Relaxed structures from a DFT study of Sn(NMe2)4 adsorbed on bare NiAl(110)

They can include metastable forms and reference structures, such as a clean host or a free molecule. Learned potentials proposed many of the starting structures, and made any amorphous part.

A slab (Al32C8H24N4Ni32Sn), relaxed in r2SCAN+rVV10 with the first 32 atoms held:
101
Lattice="11.4299 0 0 -5.7149 8.0822 0 0 0 30" pbc="T T F"
Al 1.429 0 5
Al 4.286 0 5
Al 7.144 0 5
Al 10.001 0 5
Ni 0 2.021 5
Ni 2.857 2.021 5
Ni 5.715 2.021 5
Ni 8.572 2.021 5
Al -1.429 4.041 5
Al 1.429 4.041 5
Al 4.286 4.041 5
Al 7.144 4.041 5
Ni -2.857 6.062 5
Ni 0 6.062 5
Ni 2.857 6.062 5
Ni 5.715 6.062 5
Ni 0 0 7.021
Ni 2.857 0 7.021
Ni 5.715 0 7.021
Ni 8.572 0 7.021
Al -1.429 2.021 7.021
Al 1.429 2.021 7.021
Al 4.286 2.021 7.021
Al 7.144 2.021 7.021
Ni -2.857 4.041 7.021
Ni 0 4.041 7.021
Ni 2.857 4.041 7.021
Ni 5.715 4.041 7.021
Al -4.286 6.062 7.021
Al -1.429 6.062 7.021
Al 1.429 6.062 7.021
Al 4.286 6.062 7.021
Al 1.422 0.006 9.034
Al 7.146 0.001 9.015
Al 9.997 0.001 9.025
Ni 5.713 2.012 8.967
Al -1.417 4.047 9.042
Al 4.297 4.039 9.001
Al 7.129 4.04 9.002
Ni -2.866 6.062 8.992
Ni 2.838 6.053 9.028
Ni 5.707 6.072 8.989
Al -1.42 8.068 9.005
Ni -0.012 2.029 9.148
Ni 2.831 2.017 9.05
Ni 8.607 2.03 9.055
Al 1.417 4.026 9.06
Ni 0.052 6.041 9.095
Ni -0.018 0.03 10.925
Ni 2.915 4.046 10.882
Ni 5.714 4.042 10.912
Ni 8.502 4.055 10.877
Ni 0.012 8.039 10.91
Ni -2.827 8.064 10.898
Ni 2.835 8.057 10.901
Ni -0.011 4.046 11.014
Al 4.333 1.993 11.051
Al 7.094 1.99 11.057
Al -1.459 6.055 11.075
Al 4.314 6.073 11.096
Al 7.122 6.087 11.106
Al 1.51 1.991 11.386
Al 9.914 1.998 11.409
Al 1.486 6.05 11.501
H -2.777 4.139 13.328
N 9.693 2.277 13.361
H 3.293 3.474 13.426
N 1.66 2.13 13.46
Sn 0.146 3.78 13.471
N 1.392 5.893 13.474
H 0.538 0.345 13.623
H 7.629 2.736 13.619
H 3.425 5.35 13.741
H -0.516 6.798 13.705
H 10.126 0.245 13.771
H 3.725 1.798 13.752
C 8.621 3.162 13.827
C 2.974 2.575 13.949
H 0.837 7.897 13.912
H 2.246 0.176 13.953
C 1.381 0.834 14.102
C 0.5 6.871 14.107
C 9.606 1.092 14.214
H 8.556 0.8 14.331
C 2.618 5.851 14.275
H 2.965 6.856 14.521
H 8.7 3.306 14.908
H 2.967 2.764 15.028
H 1.192 0.931 15.176
H 10.009 1.3 15.215
H 2.434 5.325 15.222
H -1.753 5.461 15.245
H 0.464 6.71 15.188
N -0.204 4.049 15.484
C -1.203 4.937 16.028
H 1.289 2.721 16.13
C 0.521 3.377 16.532
H -1.941 4.389 16.64
H -0.755 5.7 16.686
H -0.144 2.76 17.16
H 1.021 4.095 17.205

A slab (Al32C8H24N4Ni32Sn), relaxed in r2SCAN+rVV10 with the first 32 atoms held:
101
Lattice="11.4299 0 0 -5.7149 8.0822 0 0 0 30" pbc="T T F"
Al 1.429 0 5
Al 4.286 0 5
Al 7.144 0 5
Al 10.001 0 5
Ni 0 2.021 5
Ni 2.857 2.021 5
Ni 5.715 2.021 5
Ni 8.572 2.021 5
Al -1.429 4.041 5
Al 1.429 4.041 5
Al 4.286 4.041 5
Al 7.144 4.041 5
Ni -2.857 6.062 5
Ni 0 6.062 5
Ni 2.857 6.062 5
Ni 5.715 6.062 5
Ni 0 0 7.021
Ni 2.857 0 7.021
Ni 5.715 0 7.021
Ni 8.572 0 7.021
Al -1.429 2.021 7.021
Al 1.429 2.021 7.021
Al 4.286 2.021 7.021
Al 7.144 2.021 7.021
Ni -2.857 4.041 7.021
Ni 0 4.041 7.021
Ni 2.857 4.041 7.021
Ni 5.715 4.041 7.021
Al -4.286 6.062 7.021
Al -1.429 6.062 7.021
Al 1.429 6.062 7.021
Al 4.286 6.062 7.021
Al 7.138 0.007 9.018
Ni 2.864 2.023 8.998
Ni 5.705 2.026 8.988
Al -1.426 4.048 9.024
Al 1.429 4.033 9.021
Al 7.14 4.037 9.023
Al 4.287 4.052 9.021
Ni 0.011 6.059 8.987
Ni 2.852 6.062 8.998
Al -1.422 8.077 9.018
Al 1.417 0.011 9.052
Ni -0.041 2.01 9.081
Ni 8.605 2.013 9.055
Ni -2.892 6.072 9.054
Ni 5.755 6.076 9.081
Al 4.298 8.074 9.053
Ni 2.899 0.002 10.905
Ni 5.715 0.002 10.93
Ni 8.532 0.001 10.906
Ni -2.861 4.045 10.889
Ni 0.017 4.029 10.915
Ni 2.858 4.043 10.925
Ni 5.702 4.058 10.917
Ni 0.001 0.002 11.038
Al 1.454 2.016 11.08
Al 4.297 2.029 11.124
Al 7.109 2.041 11.075
Al -1.395 6.044 11.073
Al 1.419 6.058 11.125
Al 4.262 6.069 11.082
Al 9.977 2.044 11.438
Al -4.263 6.042 11.449
N 9.935 1.914 13.392
N -4.21 6.193 13.4
Sn 0.001 0.016 13.568
H 8.379 0.493 13.622
H 1.757 2.584 13.644
H -0.156 3.538 13.625
H -2.666 7.632 13.594
H 7.837 2.178 13.657
H 5.909 4.55 13.662
H 3.992 5.514 13.656
H -2.109 5.955 13.668
C 8.649 1.498 13.959
C -2.927 6.633 13.955
C -1.035 3.11 14.111
H -1.81 3.882 14.11
C 6.777 5.006 14.143
H 7.567 4.249 14.167
H 3.087 1.847 14.54
H 2.641 6.253 14.518
C 2.02 2.133 14.605
C 3.709 5.976 14.605
N 1.167 1.025 14.937
N 4.55 7.093 14.937
H -2.966 6.649 15.046
H 8.689 1.509 15.05
H -0.779 2.86 15.146
H 6.511 5.273 15.171
H 1.944 2.935 15.358
H 3.776 5.185 15.371
C 1.536 0.454 16.212
C 4.163 7.673 16.203
H 2.624 0.292 16.289
H 3.075 7.831 16.265
H 10.367 0.551 16.367
H -4.674 7.579 16.378
H 1.258 1.124 17.042
H 4.436 7.011 17.041

A slab (Al32C8H24N4Ni32Sn), relaxed in r2SCAN+rVV10 with the first 32 atoms held:
101
Lattice="11.4299 0 0 -5.7149 8.0822 0 0 0 30" pbc="T T F"
Al 1.429 0 5
Al 4.286 0 5
Al 7.144 0 5
Al 10.001 0 5
Ni 0 2.021 5
Ni 2.857 2.021 5
Ni 5.715 2.021 5
Ni 8.572 2.021 5
Al -1.429 4.041 5
Al 1.429 4.041 5
Al 4.286 4.041 5
Al 7.144 4.041 5
Ni -2.857 6.062 5
Ni 0 6.062 5
Ni 2.857 6.062 5
Ni 5.715 6.062 5
Ni 0 0 7.021
Ni 2.857 0 7.021
Ni 5.715 0 7.021
Ni 8.572 0 7.021
Al -1.429 2.021 7.021
Al 1.429 2.021 7.021
Al 4.286 2.021 7.021
Al 7.144 2.021 7.021
Ni -2.857 4.041 7.021
Ni 0 4.041 7.021
Ni 2.857 4.041 7.021
Ni 5.715 4.041 7.021
Al -4.286 6.062 7.021
Al -1.429 6.062 7.021
Al 1.429 6.062 7.021
Al 4.286 6.062 7.021
Al 4.286 0.008 9.022
Al 10 0.008 9.017
Ni 2.826 2.029 9.044
Ni 5.717 2.023 8.988
Ni 8.566 2.023 8.998
Al 4.289 4.035 9.025
Al 7.141 4.047 9.025
Ni -2.825 6.053 9.044
Ni 2.864 6.059 8.998
Ni 5.713 6.059 8.988
Al -4.286 8.074 9.023
Al 1.43 8.074 9.018
Ni 0.047 2.03 9.089
Al -1.415 4.03 9.052
Al 1.415 4.052 9.052
Ni -0.047 6.051 9.089
Ni 5.73 -0.001 10.901
Ni 8.572 0 10.926
Ni 2.881 4.036 10.918
Ni 5.715 4.041 10.937
Ni 8.549 4.045 10.918
Ni -2.856 8.081 10.89
Ni 5.7 8.081 10.9
Ni 0.001 4.04 11.04
Al 4.304 2.01 11.089
Al 7.134 2.017 11.107
Al 9.974 2.02 11.076
Al 1.456 6.061 11.076
Al 4.296 6.064 11.107
Al 7.127 6.071 11.089
Al 1.45 1.992 11.459
Al -1.449 6.088 11.465
N 1.307 1.994 13.415
N -1.301 6.077 13.421
H 4.875 0.067 13.608
H 8.467 3.202 13.587
Sn 0.003 4.034 13.567
H 2.965 4.876 13.586
H -4.861 8.002 13.592
H -0.544 0.987 13.695
H 3.251 2.782 13.71
H -3.249 5.299 13.716
H 0.555 7.077 13.697
C 0.509 0.89 13.969
C -0.497 7.175 13.977
H 3.077 1.077 14.136
C 2.574 2.05 14.152
C -2.565 6.021 14.164
H -3.061 6.997 14.162
H 8.673 1.716 14.52
H 2.759 6.352 14.537
C 8.766 2.817 14.566
C 2.668 5.25 14.57
N -1.336 3.244 14.915
N 1.341 4.818 14.918
H 0.58 0.882 15.059
H -0.562 7.176 15.068
H 2.399 2.337 15.195
H -2.386 5.72 15.202
H 8.022 3.174 15.298
H 3.415 4.886 15.295
H -1.117 1.607 16.24
C -0.92 2.689 16.182
C 0.926 5.359 16.19
H 1.123 6.441 16.259
H 0.146 2.847 16.354
H -0.139 5.198 16.363
H -1.466 3.156 17.017
H 1.474 4.884 17.021

A slab (Al32C8H24N4Ni32Sn), relaxed in r2SCAN+rVV10 with the first 32 atoms held:
101
Lattice="11.4299 0 0 -5.7149 8.0822 0 0 0 30" pbc="T T F"
Al 1.429 0 5
Al 4.286 0 5
Al 7.144 0 5
Al 10.001 0 5
Ni 0 2.021 5
Ni 2.857 2.021 5
Ni 5.715 2.021 5
Ni 8.572 2.021 5
Al -1.429 4.041 5
Al 1.429 4.041 5
Al 4.286 4.041 5
Al 7.144 4.041 5
Ni -2.857 6.062 5
Ni 0 6.062 5
Ni 2.857 6.062 5
Ni 5.715 6.062 5
Ni 0 0 7.021
Ni 2.857 0 7.021
Ni 5.715 0 7.021
Ni 8.572 0 7.021
Al -1.429 2.021 7.021
Al 1.429 2.021 7.021
Al 4.286 2.021 7.021
Al 7.144 2.021 7.021
Ni -2.857 4.041 7.021
Ni 0 4.041 7.021
Ni 2.857 4.041 7.021
Ni 5.715 4.041 7.021
Al -4.286 6.062 7.021
Al -1.429 6.062 7.021
Al 1.429 6.062 7.021
Al 4.286 6.062 7.021
Al 4.293 0.001 9.026
Ni 2.862 2.025 9.011
Ni 5.723 2.028 8.992
Ni 8.594 2.014 9.038
Al -1.429 4.038 9.047
Al 7.145 4.041 9.011
Ni 5.719 6.046 8.987
Ni -2.831 6.063 9.049
Ni 2.856 6.051 9.007
Al -4.29 8.078 9.005
Al 1.427 8.079 9.01
Al 4.287 8.077 9.02
Ni -0.04 2.037 9.057
Al 1.452 4.037 9.077
Al 4.252 4.037 9.106
Ni -0.035 6.036 9.065
Ni 2.854 0.006 10.905
Ni 5.771 4.041 10.937
Ni 8.552 4.034 10.91
Ni 0.01 8.079 10.912
Ni 2.867 8.076 10.912
Ni 5.711 8.081 10.904
Al 1.426 1.978 11.022
Ni -0.021 4.032 10.988
Al 1.435 6.095 11.037
Al 4.32 2.006 11.083
Al 7.139 2.005 11.101
Al -4.296 6.076 11.095
Al 4.312 6.066 11.058
Ni 2.82 4.012 11.265
Al -1.447 6.086 11.447
Al 9.992 2.005 11.478
N 2.515 4.027 13.327
N -1.328 5.981 13.441
N -1.281 2.068 13.506
Sn 0.06 4.067 13.472
H 0.443 0.833 13.611
H 2.35 1.932 13.645
H -3.113 4.868 13.638
H 2.929 6.085 13.64
H 8.213 2.9 13.718
H 4.353 5.029 13.666
H 0.24 7.39 13.69
H 4.633 8.055 13.742
H 3.963 2.586 13.935
H -1.383 8.052 13.87
C -0.562 0.895 14.033
H 8.294 1.155 13.955
C 2.887 2.801 14.038
C 3.291 5.1 13.954
C 8.823 2.102 14.141
C -2.586 5.683 14.136
H -3.251 6.558 14.121
C -0.758 7.174 14.082
H 3.249 5.041 15.046
H -0.487 0.917 15.123
H 2.665 2.893 15.111
H 8.884 2.245 15.225
H -2.386 5.408 15.179
H -0.709 7.038 15.166
H 1.249 6.001 15.438
N 0.094 4.235 15.543
H -0.911 2.487 16.13
C 0.923 5.25 16.156
C -0.194 3.205 16.51
H 1.824 4.826 16.63
H 0.704 2.651 16.838
H 0.365 5.77 16.951
H -0.634 3.657 17.412

A slab (Al32C8H24N4Ni32Sn), relaxed in rev-vdW-DF2 with the first 32 atoms held:
101
Lattice="11.5225 0 0 -5.7612 8.1476 0 0 0 30.243" pbc="T T F"
Al 1.441 0 5.041
Al 4.321 0 5.041
Al 7.202 0 5.041
Al 10.082 0 5.041
Ni 0 2.037 5.041
Ni 2.88 2.037 5.041
Ni 5.761 2.037 5.041
Ni 8.641 2.037 5.041
Al -1.441 4.074 5.041
Al 1.441 4.074 5.041
Al 4.321 4.074 5.041
Al 7.202 4.074 5.041
Ni -2.88 6.111 5.041
Ni 0 6.111 5.041
Ni 2.88 6.111 5.041
Ni 5.761 6.111 5.041
Ni 0 0 7.078
Ni 2.88 0 7.078
Ni 5.761 0 7.078
Ni 8.641 0 7.078
Al -1.441 2.037 7.078
Al 1.441 2.037 7.078
Al 4.321 2.037 7.078
Al 7.202 2.037 7.078
Ni -2.88 4.074 7.078
Ni 0 4.074 7.078
Ni 2.88 4.074 7.078
Ni 5.761 4.074 7.078
Al -4.321 6.111 7.078
Al -1.441 6.111 7.078
Al 1.441 6.111 7.078
Al 4.321 6.111 7.078
Ni 5.759 2.027 9.035
Al 1.433 0.007 9.11
Al 10.077 0.004 9.099
Ni 2.854 2.033 9.12
Ni 8.675 2.048 9.123
Al -1.423 4.077 9.121
Al 1.428 4.058 9.137
Al 4.331 4.071 9.077
Al 7.183 4.074 9.074
Ni -2.888 6.109 9.062
Ni 2.864 6.101 9.091
Ni 5.751 6.123 9.061
Al -1.43 8.131 9.077
Al 1.443 8.145 9.088
Ni -0.012 2.045 9.226
Ni 0.053 6.086 9.168
Ni 11.499 0.031 11.017
Ni 2.93 4.08 10.974
Ni 5.76 4.075 11.005
Ni 8.571 4.091 10.958
Ni -2.847 8.124 10.985
Ni 0.015 8.101 10.999
Ni 2.857 8.12 10.99
Al 4.368 2.009 11.145
Ni 0 4.074 11.114
Al 7.152 2.006 11.154
Al -1.467 6.101 11.174
Al 4.345 6.121 11.194
Al 7.179 6.138 11.207
Al 1.525 1.996 11.493
Al 9.986 2.013 11.512
Al 1.504 6.103 11.626
H -2.826 4.154 13.425
N 9.749 2.292 13.473
H 3.306 3.49 13.532
N 1.684 2.117 13.571
Sn 0.139 3.794 13.603
N 1.421 5.978 13.601
H 0.562 0.32 13.733
H 7.67 2.736 13.719
H 3.767 1.802 13.84
H 3.451 5.388 13.841
H -0.499 6.87 13.831
H 10.225 0.261 13.882
C 8.666 3.173 13.933
H 0.853 7.992 14.044
H 2.284 0.157 14.077
C 3.001 2.574 14.054
C 1.408 0.817 14.218
C 0.524 6.952 14.236
C 9.681 1.102 14.328
H 8.629 0.786 14.441
C 2.655 5.908 14.393
H 3.034 6.909 14.647
H 8.737 3.32 15.023
H 3.003 2.753 15.143
H 1.213 0.919 15.299
H 10.078 1.321 15.338
H 2.474 5.375 15.346
H 0.489 6.792 15.326
H -1.775 5.434 15.379
N -0.241 3.996 15.644
C -1.196 4.945 16.175
H 1.312 2.72 16.293
C 0.594 3.447 16.688
H -0.708 5.747 16.771
H -1.92 4.443 16.854
H 1.172 4.23 17.23
H -0.021 2.92 17.45

A slab (Al32C8H24N4Ni32Sn), relaxed in vdW-DF2 with the first 32 atoms held:
101
Lattice="11.7522 0 0 -5.8761 8.3101 0 0 0 30.846" pbc="T T F"
Al 1.469 0 5.141
Al 4.407 0 5.141
Al 7.346 0 5.141
Al 10.283 0 5.141
Ni 0 2.078 5.141
Ni 2.938 2.078 5.141
Ni 5.876 2.078 5.141
Ni 8.814 2.078 5.141
Al -1.469 4.155 5.141
Al 1.469 4.155 5.141
Al 4.407 4.155 5.141
Al 7.346 4.155 5.141
Ni -2.938 6.233 5.141
Ni 0 6.233 5.141
Ni 2.938 6.233 5.141
Ni 5.876 6.233 5.141
Ni 0 0 7.219
Ni 2.938 0 7.219
Ni 5.876 0 7.219
Ni 8.814 0 7.219
Al -1.469 2.078 7.219
Al 1.469 2.078 7.219
Al 4.407 2.078 7.219
Al 7.346 2.078 7.219
Ni -2.938 4.155 7.219
Ni 0 4.155 7.219
Ni 2.938 4.155 7.219
Ni 5.876 4.155 7.219
Al -4.407 6.233 7.219
Al -1.469 6.233 7.219
Al 1.469 6.233 7.219
Al 4.407 6.233 7.219
Ni 5.863 2.076 9.207
Ni -2.924 6.218 9.229
Ni 2.921 6.227 9.236
Ni 5.868 6.234 9.234
Al 10.281 0 9.287
Ni 0.001 2.075 9.328
Ni 2.9 2.085 9.279
Ni 8.861 2.092 9.276
Al 4.393 4.154 9.295
Al 7.336 4.152 9.274
Ni 0.026 6.215 9.276
Al -4.408 8.307 9.296
Al -1.466 8.301 9.257
Al 1.469 8.309 9.273
Al -1.417 4.145 9.36
Al 1.441 4.149 9.363
Ni -0.016 0.038 11.243
Ni 8.788 4.149 11.21
Ni 5.875 4.156 11.244
Ni -2.906 8.275 11.207
Ni 0.003 8.254 11.212
Ni 2.916 8.272 11.212
Ni 2.916 4.188 11.267
Al 7.291 2.047 11.352
Al 4.441 2.061 11.361
Al -1.47 6.207 11.402
Al 4.426 6.232 11.407
Al 7.337 6.24 11.424
Ni 0.064 4.112 11.474
Al 10.152 2.016 11.842
Al 1.596 1.979 11.888
Al 1.549 6.301 12.107
N 9.954 2.147 13.864
N 1.612 6.656 13.95
H -0.062 7.951 13.92
N 1.745 1.94 13.956
H 8.765 3.935 13.959
H 0.819 0.018 14.088
H 3.186 3.518 14.055
H 10.648 0.147 14.157
H 7.846 2.439 14.162
Sn 0.035 3.571 14.239
H 3.865 1.901 14.256
H 2.545 0.018 14.421
C 8.795 2.935 14.399
H 3.425 5.656 14.382
H 8.956 0.403 14.541
C 3.007 2.541 14.498
C 1.614 0.58 14.568
C 9.949 0.848 14.605
C 0.566 7.421 14.64
C 2.566 6.086 14.903
H -0.091 6.78 15.251
H 1.001 8.17 15.322
H 8.872 3.015 15.488
H 2.12 5.295 15.532
H 1.414 0.641 15.642
H 2.963 2.642 15.587
H 2.942 6.849 15.599
H 10.209 1.01 15.658
H -1.763 5.026 16.24
N -0.307 3.486 16.423
H 1.252 2.178 17.012
C -1.033 4.649 16.962
H -0.374 5.489 17.24
C 0.748 3.079 17.36
H 1.513 3.857 17.536
H -1.582 4.355 17.868
H 0.3 2.85 18.338
